Relaxed structures: Pmn21 Cu2CdSiS4(110) on R-3m RbTbS2(10-11)

2 cells of Cu2CdSiS4(110) on 4 of RbTbS2(10-11), with [1-10] along [2-31-1]; the film is strained by +2.7% and −1.4% in the plane and −0.4% along its normal. The learned potential PET-MAD placed the film on the substrate, for up to three pairs of terminations. DFT then relaxed up to 6 Å on each side of the interface, with the rest of the substrate held and the rest of the film rigid, and the same atoms of each slab alone.

The interface (20 Cd, 40 Cu, 24 Rb, 128 S, 20 Si and 24 Tb atoms), relaxed in r2SCAN+rVV10:
256
Lattice="-6.0929 -7.6996 0 10.1549 -7.6996 0 0 0 60.48" pbc="T T F"
Rb -2.056 -10.567 7.515
Rb 6.068 -10.567 7.515
S -4.03 -8.286 8.516
S 4.093 -8.286 8.516
S -0.032 -8.341 8.551
S 8.092 -8.341 8.551
Tb 4.049 -14.72 9.613
Tb 2.018 -7.02 9.613
Tb -2.021 -6.959 9.659
Tb 6.103 -6.959 9.659
S -4.08 -5.176 10.335
S 4.044 -5.176 10.335
S 2.049 -12.943 10.399
S 0.018 -5.244 10.399
Rb 0.056 -10.453 11.073
Rb 4.008 -10.436 11.05
Rb -1.975 -2.753 11.073
Rb 1.978 -2.737 11.05
S -2.043 -7.94 12.104
S 2.044 -7.937 12.091
S 6.081 -7.94 12.104
S 0.013 -0.237 12.091
Tb -4.064 -6.225 12.944
Tb 4.06 -6.225 12.944
Tb 0.004 -6.247 12.955
Tb 8.128 -6.247 12.955
S 4.062 -12.321 13.87
S -2.031 -4.621 13.87
S 2.031 -4.621 13.87
S 6.093 -4.621 13.87
Rb -2.031 -9.842 14.675
Rb 2.031 -9.842 14.675
Rb 6.093 -9.842 14.675
Rb 0 -2.143 14.675
S -4.062 -7.364 15.479
S 0 -7.364 15.479
S 4.062 -7.364 15.479
S 8.124 -7.364 15.479
Tb 4.062 -13.424 16.413
Tb -2.031 -5.725 16.413
Tb 2.031 -5.725 16.413
Tb 6.093 -5.725 16.413
S 2.031 -11.785 17.347
S 6.093 -11.785 17.347
S 0 -4.085 17.347
S 4.062 -4.085 17.347
Rb 0 -9.307 18.151
Rb 4.062 -9.307 18.151
Rb 8.124 -9.307 18.151
Rb 2.031 -1.607 18.151
S 4.062 -14.528 18.956
S -2.031 -6.829 18.956
S 2.031 -6.829 18.956
S 6.093 -6.829 18.956
Tb 2.031 -12.889 19.89
Tb -4.062 -5.189 19.89
Tb 0 -5.189 19.89
Tb 4.062 -5.189 19.89
S 0 -11.249 20.823
S 4.062 -11.249 20.823
S -2.031 -3.55 20.823
S 2.031 -3.55 20.823
Rb -2.031 -8.771 21.628
Rb 2.031 -8.771 21.628
Rb 6.093 -8.771 21.628
Rb 0 -1.071 21.628
S -4.062 -6.293 22.433
S 0 -6.293 22.433
S 4.062 -6.293 22.433
S 8.124 -6.293 22.433
Tb 2.031 -4.678 23.342
Tb 6.084 -4.673 23.348
Tb 4.05 -12.364 23.361
Tb -2.02 -4.681 23.386
S -1.999 -10.672 24.226
S 0.001 -2.999 24.197
S 2.01 -10.697 24.328
S 6.074 -10.709 24.273
Rb -4.054 -8.156 25.009
Rb 8.076 -8.149 25.039
Rb 0.049 -8.235 25.418
Rb 4.063 -8.213 25.394
S 6.05 -5.761 25.832
S 4.06 -13.461 25.925
S 2.023 -5.735 25.933
S -2.015 -5.713 26.022
Tb 4.015 -4.035 26.658
Tb 0.116 -3.929 26.722
Tb 1.935 -11.824 26.753
Tb 6.066 -11.683 26.75
S 8.167 -10.036 27.444
S 2.106 -2.349 27.44
S 3.931 -10.389 27.737
S -0.11 -10.706 28.155
Rb 3.996 -15.185 28.696
Rb -1.897 -8.013 28.704
S 5.74 -8.299 29.578
S 0.396 -4.469 29.656
Cu 4.783 -10.471 29.824
Cd -1.795 -3.093 29.785
S 6.282 -12.231 29.959
S 1.364 -8.038 30.03
Cu -0.225 -11.676 30.217
Cd 3.674 -7.148 30.173
S 1.467 -13.267 30.62
Cu 0.009 -6.395 30.676
S -3.79 -9.432 30.941
S 3.678 -4.828 31.14
Si 1.793 -3.759 31.144
Si 6.901 -7.489 31.15
S 8.593 -8.863 31.353
S 3.334 -10.453 31.646
Cu 0.571 -0.63 31.694
Si 1.641 -9.134 31.839
S -1.868 -6.735 31.828
Si -3.502 -5.32 31.912
S -0.178 -10.219 32.112
Cu 2.853 -12.606 32.312
S 4.772 -13.926 32.365
Cu -2.06 -8.978 32.394
S 5.837 -7.528 33.03
Cu 3.887 -6.294 32.961
S 0.78 -3.866 33.059
Cu -1.122 -2.603 33.111
S 7.077 -11.542 33.405
Cd 5.06 -9.942 33.444
S 2.083 -7.733 33.424
Cd 0.035 -6.247 33.54
Cd -0.005 -11.316 34.419
S 2.053 -12.81 34.467
S -3.005 -8.997 34.488
Cd -5.054 -7.526 34.552
Cu 7.287 -7.226 34.806
Cu 2.21 -3.376 34.806
S 8.994 -8.76 34.856
S 3.917 -4.91 34.856
Cu 2.088 -8.641 35.522
Cu -2.989 -4.791 35.522
S 3.874 -10.085 35.73
S -1.204 -6.235 35.73
Si 3.333 -12.129 36.05
Si -1.745 -8.279 36.05
S 5.114 -13.327 36.192
S 0.037 -9.477 36.192
S 5.818 -7.3 36.582
S 0.74 -3.45 36.582
Si 4.178 -5.917 36.728
Si -0.899 -2.067 36.728
S 7.4 -10.791 37.061
S 2.322 -6.941 37.061
Cu 5.527 -9.476 37.253
Cu 0.45 -5.626 37.253
S 2.281 -12.114 37.919
S -2.797 -8.265 37.919
Cu 0.324 -10.909 37.973
Cu -4.753 -7.059 37.973
S 9.627 -8.355 38.297
Cd 7.598 -6.81 38.337
S 4.55 -4.505 38.297
Cd 2.52 -2.96 38.337
Cd 2.546 -8.111 39.325
Cd -2.531 -4.261 39.325
S 4.602 -9.621 39.353
S -0.476 -5.771 39.353
S 5.444 -13.246 39.733
Cu 3.738 -11.711 39.682
S 0.367 -9.396 39.733
Cu -1.34 -7.862 39.682
Cu 4.631 -5.428 40.398
Cu -0.446 -1.578 40.398
S 6.417 -6.871 40.606
S 1.339 -3.021 40.606
Si 5.876 -8.915 40.926
Si 0.798 -5.065 40.926
S 7.657 -10.114 41.068
S 2.58 -6.264 41.068
S 2.268 -11.786 41.458
S -2.81 -7.936 41.458
Si 0.628 -10.403 41.604
Si -4.449 -6.553 41.604
S 9.943 -7.577 41.937
S 4.865 -3.728 41.937
Cu 8.07 -6.262 42.129
Cu 2.993 -2.413 42.129
S 4.824 -8.901 42.795
Cu 2.867 -7.696 42.849
S -0.254 -5.051 42.795
Cu -2.21 -3.846 42.849
S 6.077 -12.841 43.173
Cd 4.048 -11.296 43.213
S 1 -8.991 43.173
Cd -1.03 -7.446 43.213
S 7.145 -6.408 44.229
Cd 5.09 -4.897 44.202
S 2.067 -2.558 44.229
Cd 0.012 -1.047 44.202
S 7.987 -10.033 44.609
Cu 6.281 -8.498 44.558
S 2.91 -6.183 44.609
Cu 1.203 -4.648 44.558
Cu 1.081 -9.914 45.274
Cu -3.996 -6.064 45.274
S 2.867 -11.357 45.482
S -2.211 -7.507 45.482
Si 2.326 -13.401 45.802
Si -2.752 -9.551 45.802
S 4.107 -14.6 45.944
S -0.97 -10.75 45.944
S 4.811 -8.573 46.334
S -0.267 -4.723 46.334
Si 3.171 -7.189 46.48
Si -1.906 -3.34 46.48
S 6.393 -12.063 46.813
S 1.316 -8.214 46.813
Cu 4.52 -10.748 47.005
Cu -0.557 -6.899 47.005
S 7.367 -5.687 47.671
Cu 5.41 -4.482 47.725
S 2.289 -1.837 47.671
Cu 0.333 -0.632 47.725
S 8.628 -9.625 48.038
Cd 6.611 -8.087 48.041
S 3.55 -5.776 48.038
Cd 1.534 -4.237 48.041
S 3.563 -10.937 49.079
Cd 1.506 -9.408 49.071
S -1.514 -7.087 49.079
Cd -3.571 -5.558 49.071
S 4.428 -14.565 49.514
Cu 2.692 -13.04 49.514
S -0.649 -10.715 49.514
Cu -2.386 -9.191 49.514
S 5.329 -8.132 50.247
Cu 3.604 -6.55 50.177
S 0.251 -4.282 50.247
Cu -1.474 -2.7 50.177
Si 4.835 -10.164 50.644
Si -0.243 -6.314 50.644
S 6.639 -11.334 50.799
S 1.561 -7.484 50.799
Cu 7.296 -7.695 51.198
Cu 2.218 -3.846 51.198
S 1.214 -13.149 51.303
S -3.863 -9.299 51.303
Si -0.44 -11.742 51.415
Si -5.518 -7.892 51.415
S 8.972 -8.94 51.884
S 3.895 -5.09 51.884
Cu 1.752 -9.314 52.056
Cu -3.325 -5.464 52.056
Cd 3.387 -12.545 52.368
Cd -1.691 -8.695 52.368
S 3.803 -10.103 52.506
S -1.275 -6.253 52.506
S 0.014 -10.37 52.994
S -5.064 -6.52 52.994

The strained slab of Pmn21 Cu2CdSiS4(110) alone (20 Cd, 40 Cu, 80 S and 20 Si atoms), relaxed in r2SCAN+rVV10:
160
Lattice="-6.0929 -7.6996 0 10.1549 -7.6996 0 0 0 38.4" pbc="T T F"
S 5.69 -8.309 7.459
S 0.614 -4.458 7.46
S 6.377 -11.999 7.946
S 1.3 -8.148 7.947
Cd 3.585 -7.197 8.091
Cd -1.493 -3.349 8.091
Cu 5.045 -10.248 8.392
Cu -0.032 -6.397 8.393
S 1.406 -13.302 8.651
S -3.672 -9.451 8.652
Si 6.897 -7.561 9.069
Si 1.821 -3.71 9.069
Cu -0.315 -12.075 9.243
S 8.69 -8.799 9.159
Cu -5.394 -8.225 9.243
S 3.613 -4.949 9.159
S 3.232 -10.52 9.655
S -1.845 -6.671 9.655
Si 1.597 -9.111 9.822
Si -3.48 -5.261 9.821
S 4.82 -13.936 10.225
S -0.257 -10.086 10.225
Cu 2.872 -12.707 10.292
Cu -2.204 -8.857 10.293
S 5.844 -7.638 10.964
Cu 3.918 -6.378 10.959
S 0.766 -3.788 10.965
Cu -1.159 -2.529 10.959
Cd 5.054 -10.031 11.413
S 2.038 -7.695 11.38
Cd -0.024 -6.181 11.413
S -3.04 -3.845 11.38
S 2.044 -12.84 12.421
Cd -0.003 -11.357 12.427
S -3.033 -8.99 12.421
Cd -5.08 -7.507 12.427
Cu 7.278 -7.238 12.744
Cu 2.201 -3.388 12.744
S 8.985 -8.773 12.794
S 3.908 -4.923 12.794
Cu 2.079 -8.654 13.46
Cu -2.998 -4.804 13.46
S 3.865 -10.097 13.667
S -1.213 -6.247 13.667
Si 3.324 -12.141 13.988
Si -1.754 -8.291 13.988
S 5.105 -13.34 14.13
S 0.028 -9.49 14.13
S 5.809 -7.313 14.519
S 0.731 -3.463 14.519
Si 4.169 -5.93 14.666
Si -0.909 -2.08 14.666
S 7.391 -10.804 14.999
S 2.313 -6.954 14.999
Cu 5.518 -9.489 15.19
Cu 0.44 -5.639 15.19
S 2.272 -12.127 15.857
Cu 0.315 -10.922 15.911
S -2.806 -8.277 15.857
Cu -4.762 -7.072 15.911
S 9.618 -8.367 16.234
S 4.541 -4.518 16.234
Cd 7.588 -6.822 16.275
Cd 2.511 -2.973 16.275
S 4.593 -9.634 17.291
Cd 2.537 -8.123 17.263
S -0.485 -5.784 17.291
Cd -2.54 -4.274 17.263
Cu 3.728 -11.724 17.62
Cu -1.349 -7.874 17.62
S 5.435 -13.259 17.67
S 0.358 -9.409 17.67
Cu 4.622 -5.44 18.336
Cu -0.455 -1.59 18.336
S 6.408 -6.883 18.544
S 1.33 -3.034 18.544
Si 5.867 -8.928 18.864
Si 0.789 -5.078 18.864
S 7.648 -10.126 19.006
S 2.571 -6.276 19.006
S 2.259 -11.799 19.396
S -2.819 -7.949 19.396
Si 0.619 -10.416 19.542
Si -4.458 -6.566 19.542
S 9.934 -7.59 19.875
S 4.856 -3.74 19.875
Cu 8.061 -6.275 20.066
Cu 2.984 -2.425 20.066
S 4.815 -8.914 20.733
S -0.263 -5.064 20.733
Cu 2.858 -7.708 20.787
Cu -2.219 -3.858 20.787
S 6.068 -12.853 21.11
S 0.991 -9.004 21.11
Cd 4.038 -11.309 21.151
Cd -1.039 -7.459 21.151
Cd 5.08 -4.91 22.139
Cd 0.003 -1.06 22.139
S 7.136 -6.42 22.167
S 2.058 -2.571 22.167
S 7.978 -10.045 22.546
Cu 6.271 -8.511 22.496
S 2.901 -6.195 22.546
Cu 1.194 -4.661 22.496
Cu 1.072 -9.926 23.212
Cu -4.005 -6.076 23.212
S 2.858 -11.37 23.42
S -2.22 -7.52 23.42
Si 2.317 -13.414 23.74
Si -2.761 -9.564 23.74
S 4.098 -14.612 23.882
S -0.979 -10.762 23.882
S 4.802 -8.585 24.272
S -0.276 -4.736 24.272
Si 3.162 -7.202 24.418
Si -1.916 -3.352 24.418
S 6.384 -12.076 24.751
S 1.306 -8.226 24.751
Cu 4.511 -10.761 24.942
Cu -0.566 -6.911 24.942
S 7.358 -5.7 25.609
S 2.28 -1.85 25.609
Cu 5.401 -4.495 25.663
Cu 0.324 -0.645 25.663
S 8.618 -9.638 25.976
Cd 6.602 -8.1 25.978
S 3.541 -5.788 25.976
Cd 1.525 -4.25 25.978
S 3.554 -10.949 27.016
Cd 1.497 -9.42 27.008
S -1.523 -7.099 27.016
Cd -3.58 -5.57 27.008
S 4.419 -14.578 27.451
Cu 2.682 -13.053 27.451
S -0.658 -10.728 27.451
Cu -2.395 -9.203 27.451
Cu 3.595 -6.563 28.114
Cu -1.483 -2.713 28.114
S 5.319 -8.144 28.185
S 0.242 -4.295 28.185
Si 4.826 -10.177 28.581
Si -0.252 -6.327 28.581
S 6.63 -11.346 28.736
S 1.552 -7.496 28.736
Cu 7.287 -7.708 29.136
Cu 2.209 -3.858 29.136
S 1.205 -13.161 29.241
S -3.872 -9.311 29.241
Si -0.449 -11.755 29.353
Si -5.527 -7.905 29.353
S 8.963 -8.952 29.821
S 3.886 -5.103 29.821
Cu 1.743 -9.326 29.994
Cu -3.334 -5.477 29.994
Cd 3.377 -12.557 30.305
Cd -1.7 -8.707 30.305
S 3.794 -10.116 30.444
S -1.284 -6.266 30.444
S 0.005 -10.382 30.932
S -5.073 -6.533 30.932
